Relaxed surfaces of WN2Zr2 (I4/mmm)

Miller indices refer to the conventional cell with roughly a = 3.2 Å, c = 37.2 Å. A slab's termination, or an adsorbate's site, needn't be the most stable one. Unless it was free, the lattice is the bulk crystal's, which may come from another functional.

A (001) slab (6 N, 3 W and 6 Zr atoms), relaxed in r2SCAN with the first 7 atoms held:
15
Lattice="3.2261 0 0 0 3.2261 0 0 0 31.3435" pbc="T T F"
N 0 0 12.175
Zr 1.613 1.613 12.183
N 1.613 1.613 14.368
Zr 0 0 14.581
W 1.613 1.613 16.498
W 0 0 18.009
W 1.613 1.613 19.52
N 0 0 7.489
Zr 1.613 1.613 7.688
Zr 0 0 9.845
N 1.613 1.613 9.891
Zr 0 0 21.433
N 1.613 1.613 21.651
Zr 1.613 1.613 23.713
N 0 0 23.857
